Relaxed structures from a DFT study of CH3C(CH)OH adsorbed on Al-terminated RuAl(100)

They can include metastable forms and reference structures, such as a clean host or a free molecule. Learned potentials proposed many of the starting structures, and made any amorphous part.

A slab (Al48C3H5ORu36), relaxed in rev-vdW-DF2 with the first 48 atoms held:
93
Lattice="10.7907 0 0 -4.1503 9.9606 0 0 0 27.5" pbc="T T F"
Al 0 0 6
Al 4.15 0.83 6
Al 8.3 1.66 6
Al 1.66 2.49 6
Al 5.81 3.32 6
Al -0.83 4.15 6
Al 3.32 4.98 6
Al 7.471 5.81 6
Al 0.83 6.64 6
Al 4.98 7.471 6
Al -1.66 8.3 6
Al 2.49 9.131 6
Ru 2.075 0.415 7.496
Ru 6.225 1.245 7.496
Ru -0.415 2.075 7.496
Ru 3.735 2.905 7.496
Ru 7.886 3.735 7.496
Ru 1.245 4.565 7.496
Ru 5.395 5.395 7.496
Ru -1.245 6.225 7.496
Ru 2.905 7.056 7.496
Ru 7.055 7.886 7.496
Ru 0.415 8.716 7.496
Ru 4.565 9.546 7.496
Al 0 0 8.993
Al 4.15 0.83 8.993
Al 8.3 1.66 8.993
Al 1.66 2.49 8.993
Al 5.81 3.32 8.993
Al -0.83 4.15 8.993
Al 3.32 4.98 8.993
Al 7.471 5.81 8.993
Al 0.83 6.64 8.993
Al 4.98 7.471 8.993
Al -1.66 8.3 8.993
Al 2.49 9.131 8.993
Ru 2.075 0.415 10.489
Ru 6.225 1.245 10.489
Ru -0.415 2.075 10.489
Ru 3.735 2.905 10.489
Ru 7.886 3.735 10.489
Ru 1.245 4.565 10.489
Ru 5.395 5.395 10.489
Ru -1.245 6.225 10.489
Ru 2.905 7.056 10.489
Ru 7.055 7.886 10.489
Ru 0.415 8.716 10.489
Ru 4.565 9.546 10.489
Al 4.151 0.826 11.977
Al 8.297 1.663 11.962
Al 1.666 2.497 11.971
Al 5.806 3.324 11.975
Al -0.829 4.159 11.97
Al 3.329 4.975 11.981
Al 7.473 5.811 11.979
Al 0.823 6.644 11.988
Al 4.977 7.461 11.971
Al -1.656 8.298 11.973
Al 2.483 9.127 11.969
Al -4.148 9.959 11.963
Ru 2.071 0.419 13.522
Ru 6.228 1.241 13.522
Ru -0.421 2.072 13.514
Ru 7.889 3.734 13.522
Ru 1.251 4.586 13.517
Ru 2.888 7.042 13.512
Ru 7.051 7.887 13.521
Ru 4.566 9.553 13.512
Ru 3.736 2.913 13.553
Ru 5.387 5.391 13.565
Ru -1.223 6.233 13.552
Ru 0.417 8.693 13.55
Al 0 0 14.791
Al 4.152 0.817 14.786
Al 8.298 1.662 14.795
Al 1.647 2.513 14.773
Al 5.818 3.311 14.803
Al -0.809 4.155 14.782
Al 7.486 5.814 14.789
Al 4.953 7.479 14.772
Al -1.662 8.303 14.795
Al 2.494 9.107 14.781
Al 3.284 4.998 14.886
Al 0.852 6.625 15.037
O 3.104 5.121 16.869
C 1.136 6.485 17.023
H 3.933 4.986 17.368
C 2.131 5.861 17.656
H 0.444 6.971 17.726
C 2.45 5.739 19.11
H 3.453 6.144 19.342
H 2.433 4.687 19.443
H 1.718 6.302 19.7

A slab (Al48C3H5ORu36), relaxed in rev-vdW-DF2 with the first 48 atoms held:
93
Lattice="10.7907 0 0 -4.1503 9.9606 0 0 0 27.5" pbc="T T F"
Al 0 0 6
Al 4.15 0.83 6
Al 8.3 1.66 6
Al 1.66 2.49 6
Al 5.81 3.32 6
Al -0.83 4.15 6
Al 3.32 4.98 6
Al 7.471 5.81 6
Al 0.83 6.64 6
Al 4.98 7.471 6
Al -1.66 8.3 6
Al 2.49 9.131 6
Ru 2.075 0.415 7.496
Ru 6.225 1.245 7.496
Ru -0.415 2.075 7.496
Ru 3.735 2.905 7.496
Ru 7.886 3.735 7.496
Ru 1.245 4.565 7.496
Ru 5.395 5.395 7.496
Ru -1.245 6.225 7.496
Ru 2.905 7.056 7.496
Ru 7.055 7.886 7.496
Ru 0.415 8.716 7.496
Ru 4.565 9.546 7.496
Al 0 0 8.993
Al 4.15 0.83 8.993
Al 8.3 1.66 8.993
Al 1.66 2.49 8.993
Al 5.81 3.32 8.993
Al -0.83 4.15 8.993
Al 3.32 4.98 8.993
Al 7.471 5.81 8.993
Al 0.83 6.64 8.993
Al 4.98 7.471 8.993
Al -1.66 8.3 8.993
Al 2.49 9.131 8.993
Ru 2.075 0.415 10.489
Ru 6.225 1.245 10.489
Ru -0.415 2.075 10.489
Ru 3.735 2.905 10.489
Ru 7.886 3.735 10.489
Ru 1.245 4.565 10.489
Ru 5.395 5.395 10.489
Ru -1.245 6.225 10.489
Ru 2.905 7.056 10.489
Ru 7.055 7.886 10.489
Ru 0.415 8.716 10.489
Ru 4.565 9.546 10.489
Al 4.15 0.829 11.972
Al 8.294 1.666 11.958
Al 1.667 2.498 11.987
Al 5.815 3.329 11.971
Al -0.826 4.161 11.974
Al 3.305 4.977 11.998
Al 7.463 5.808 11.977
Al 0.83 6.623 11.991
Al 4.982 7.46 11.968
Al -1.657 8.303 11.971
Al 2.483 9.127 11.965
Al -4.142 9.954 11.958
Ru 2.076 0.416 13.529
Ru 6.237 1.248 13.518
Ru -0.418 2.072 13.47
Ru 3.734 2.922 13.52
Ru 7.888 3.737 13.536
Ru 5.381 5.395 13.549
Ru -1.243 6.23 13.539
Ru 2.903 7.044 13.514
Ru 7.05 7.892 13.525
Ru 0.418 8.713 13.537
Ru 4.568 9.547 13.491
Ru 1.224 4.539 13.57
Al -0.008 0.023 14.779
Al 4.157 0.847 14.778
Al 8.331 1.661 14.782
Al 5.796 3.317 14.793
Al -0.836 4.156 14.817
Al 7.47 5.818 14.79
Al 4.961 7.478 14.788
Al -1.66 8.3 14.792
Al 2.505 9.125 14.771
Al 1.69 2.426 14.889
Al 0.829 6.654 14.879
Al 3.331 4.99 14.975
C 1.128 4.009 15.925
H 0.219 3.759 16.567
C 2.089 4.897 16.625
O 1.324 6.314 16.708
H 1.984 6.988 16.975
H 2.937 3.605 18.096
C 2.398 4.564 18.064
H 3.046 5.322 18.533
H 1.479 4.463 18.672

A slab (Al48C3H5ORu36), relaxed in rev-vdW-DF2 with the first 48 atoms held:
93
Lattice="10.7907 0 0 -4.1503 9.9606 0 0 0 27.5" pbc="T T F"
Al 0 0 6
Al 4.15 0.83 6
Al 8.3 1.66 6
Al 1.66 2.49 6
Al 5.81 3.32 6
Al -0.83 4.15 6
Al 3.32 4.98 6
Al 7.471 5.81 6
Al 0.83 6.64 6
Al 4.98 7.471 6
Al -1.66 8.3 6
Al 2.49 9.131 6
Ru 2.075 0.415 7.496
Ru 6.225 1.245 7.496
Ru -0.415 2.075 7.496
Ru 3.735 2.905 7.496
Ru 7.886 3.735 7.496
Ru 1.245 4.565 7.496
Ru 5.395 5.395 7.496
Ru -1.245 6.225 7.496
Ru 2.905 7.056 7.496
Ru 7.055 7.886 7.496
Ru 0.415 8.716 7.496
Ru 4.565 9.546 7.496
Al 0 0 8.993
Al 4.15 0.83 8.993
Al 8.3 1.66 8.993
Al 1.66 2.49 8.993
Al 5.81 3.32 8.993
Al -0.83 4.15 8.993
Al 3.32 4.98 8.993
Al 7.471 5.81 8.993
Al 0.83 6.64 8.993
Al 4.98 7.471 8.993
Al -1.66 8.3 8.993
Al 2.49 9.131 8.993
Ru 2.075 0.415 10.489
Ru 6.225 1.245 10.489
Ru -0.415 2.075 10.489
Ru 3.735 2.905 10.489
Ru 7.886 3.735 10.489
Ru 1.245 4.565 10.489
Ru 5.395 5.395 10.489
Ru -1.245 6.225 10.489
Ru 2.905 7.056 10.489
Ru 7.055 7.886 10.489
Ru 0.415 8.716 10.489
Ru 4.565 9.546 10.489
Al 4.145 0.839 11.976
Al 8.309 1.63 11.965
Al 1.694 2.507 11.992
Al 5.751 3.309 11.97
Al -0.768 4.157 11.967
Al 3.31 4.968 12.007
Al 7.449 5.891 11.955
Al 0.823 6.62 11.991
Al 4.97 7.466 11.985
Al -1.653 8.286 11.974
Al 2.498 9.122 11.972
Al 6.637 9.958 11.966
Ru 7.872 3.807 13.3
Ru 2.084 0.413 13.526
Ru 6.242 1.258 13.497
Ru -0.414 2.078 13.485
Ru 2.899 7.044 13.544
Ru 7.051 7.899 13.508
Ru 0.413 8.704 13.523
Ru 3.787 2.91 13.608
Ru 1.201 4.541 13.62
Ru 5.452 5.359 13.579
Ru -1.294 6.152 13.577
Ru 4.56 9.567 13.56
Al 0 0.009 14.789
Al 4.183 0.822 14.8
Al 8.296 1.76 14.824
Al 1.661 2.47 14.811
Al 3.339 4.979 14.815
Al 0.791 6.629 14.808
Al 4.99 7.467 14.784
Al -1.672 8.276 14.778
Al 2.487 9.15 14.791
Al 6.002 3.304 14.982
Al -1.012 4.041 14.983
Al 7.443 5.918 15.044
C 8.664 3.171 16.542
C 7.288 2.951 16.616
O 7.397 6.228 16.778
H 9.236 2.822 17.43
H 7.642 5.514 17.386
H 5.976 1.541 17.63
C 6.691 2.349 17.865
H 6.108 3.125 18.393
H 7.449 1.956 18.565

A slab (Al48C3H5ORu36), relaxed in rev-vdW-DF2 with the first 48 atoms held:
93
Lattice="10.7907 0 0 -4.1503 9.9606 0 0 0 27.5" pbc="T T F"
Al 0 0 6
Al 4.15 0.83 6
Al 8.3 1.66 6
Al 1.66 2.49 6
Al 5.81 3.32 6
Al -0.83 4.15 6
Al 3.32 4.98 6
Al 7.471 5.81 6
Al 0.83 6.64 6
Al 4.98 7.471 6
Al -1.66 8.3 6
Al 2.49 9.131 6
Ru 2.075 0.415 7.496
Ru 6.225 1.245 7.496
Ru -0.415 2.075 7.496
Ru 3.735 2.905 7.496
Ru 7.886 3.735 7.496
Ru 1.245 4.565 7.496
Ru 5.395 5.395 7.496
Ru -1.245 6.225 7.496
Ru 2.905 7.056 7.496
Ru 7.055 7.886 7.496
Ru 0.415 8.716 7.496
Ru 4.565 9.546 7.496
Al 0 0 8.993
Al 4.15 0.83 8.993
Al 8.3 1.66 8.993
Al 1.66 2.49 8.993
Al 5.81 3.32 8.993
Al -0.83 4.15 8.993
Al 3.32 4.98 8.993
Al 7.471 5.81 8.993
Al 0.83 6.64 8.993
Al 4.98 7.471 8.993
Al -1.66 8.3 8.993
Al 2.49 9.131 8.993
Ru 2.075 0.415 10.489
Ru 6.225 1.245 10.489
Ru -0.415 2.075 10.489
Ru 3.735 2.905 10.489
Ru 7.886 3.735 10.489
Ru 1.245 4.565 10.489
Ru 5.395 5.395 10.489
Ru -1.245 6.225 10.489
Ru 2.905 7.056 10.489
Ru 7.055 7.886 10.489
Ru 0.415 8.716 10.489
Ru 4.565 9.546 10.489
Al 4.143 0.824 11.971
Al 8.305 1.658 11.962
Al 1.659 2.493 11.979
Al 5.808 3.322 11.963
Al -0.822 4.155 11.97
Al 3.316 4.983 11.973
Al 7.475 5.819 11.971
Al 0.835 6.635 11.988
Al 4.976 7.47 11.977
Al -1.669 8.306 11.981
Al 2.49 9.123 11.969
Al -4.145 9.958 11.975
Ru 6.232 1.249 13.512
Ru -0.418 2.079 13.522
Ru 3.738 2.903 13.521
Ru 7.885 3.729 13.514
Ru 5.4 5.394 13.522
Ru -1.228 6.239 13.518
Ru 0.409 8.696 13.511
Ru 4.56 9.547 13.522
Ru 2.074 0.406 13.564
Ru 1.243 4.589 13.553
Ru 2.883 7.049 13.55
Ru 7.061 7.89 13.553
Al 10.779 0.004 14.802
Al 4.169 0.809 14.771
Al 8.303 1.659 14.795
Al 1.658 2.506 14.789
Al 5.81 3.32 14.791
Al -0.834 4.172 14.783
Al 3.323 4.98 14.796
Al 7.496 5.808 14.774
Al 4.967 7.468 14.786
Al 2.466 9.126 14.78
Al -1.631 8.275 14.884
Al 0.806 6.657 15.039
O -1.447 8.171 16.866
C 0.576 6.889 17.024
H -1.882 8.896 17.354
H 1.298 6.453 17.729
C -0.379 7.577 17.653
C -0.596 7.86 19.103
H -0.598 8.946 19.31
H -1.56 7.454 19.457
H 0.208 7.409 19.695

A slab (Al48C3H5ORu36), relaxed in rev-vdW-DF2 with the first 48 atoms held:
93
Lattice="10.7907 0 0 -4.1503 9.9606 0 0 0 27.5" pbc="T T F"
Al 0 0 6
Al 4.15 0.83 6
Al 8.3 1.66 6
Al 1.66 2.49 6
Al 5.81 3.32 6
Al -0.83 4.15 6
Al 3.32 4.98 6
Al 7.471 5.81 6
Al 0.83 6.64 6
Al 4.98 7.471 6
Al -1.66 8.3 6
Al 2.49 9.131 6
Ru 2.075 0.415 7.496
Ru 6.225 1.245 7.496
Ru -0.415 2.075 7.496
Ru 3.735 2.905 7.496
Ru 7.886 3.735 7.496
Ru 1.245 4.565 7.496
Ru 5.395 5.395 7.496
Ru -1.245 6.225 7.496
Ru 2.905 7.056 7.496
Ru 7.055 7.886 7.496
Ru 0.415 8.716 7.496
Ru 4.565 9.546 7.496
Al 0 0 8.993
Al 4.15 0.83 8.993
Al 8.3 1.66 8.993
Al 1.66 2.49 8.993
Al 5.81 3.32 8.993
Al -0.83 4.15 8.993
Al 3.32 4.98 8.993
Al 7.471 5.81 8.993
Al 0.83 6.64 8.993
Al 4.98 7.471 8.993
Al -1.66 8.3 8.993
Al 2.49 9.131 8.993
Ru 2.075 0.415 10.489
Ru 6.225 1.245 10.489
Ru -0.415 2.075 10.489
Ru 3.735 2.905 10.489
Ru 7.886 3.735 10.489
Ru 1.245 4.565 10.489
Ru 5.395 5.395 10.489
Ru -1.245 6.225 10.489
Ru 2.905 7.056 10.489
Ru 7.055 7.886 10.489
Ru 0.415 8.716 10.489
Ru 4.565 9.546 10.489
Al 4.154 0.826 11.975
Al 8.295 1.653 11.97
Al 1.664 2.487 11.962
Al 5.81 3.325 11.977
Al -0.833 4.152 11.963
Al 3.328 4.984 11.969
Al 7.466 5.813 11.973
Al 0.833 6.65 11.971
Al 4.987 7.467 11.988
Al -1.663 8.3 11.979
Al 2.481 9.136 11.981
Al 6.639 9.952 11.97
Ru 2.071 0.416 13.522
Ru -0.41 2.078 13.514
Ru 3.732 2.91 13.522
Ru 7.889 3.732 13.522
Ru 1.244 4.558 13.512
Ru -1.241 6.224 13.521
Ru 2.922 7.069 13.512
Ru 4.559 9.525 13.517
Ru 6.224 1.238 13.552
Ru 5.393 5.419 13.551
Ru 7.033 7.878 13.553
Ru 0.423 8.72 13.565
Al 4.143 0.839 14.802
Al 8.313 1.638 14.773
Al 1.662 2.489 14.795
Al 5.808 3.333 14.786
Al -0.83 4.151 14.791
Al 3.316 5.004 14.781
Al 7.472 5.808 14.796
Al 0.857 6.632 14.772
Al -1.676 8.297 14.789
Al 6.618 9.956 14.782
Al 2.525 9.114 14.884
Al 4.956 7.487 15.039
O 2.696 8.989 16.866
C 4.67 7.634 17.025
H 1.862 9.107 17.359
H 5.366 7.157 17.73
C 3.674 8.258 17.655
C 3.359 8.391 19.109
H 2.358 7.985 19.348
H 3.373 9.446 19.432
H 4.095 7.836 19.702
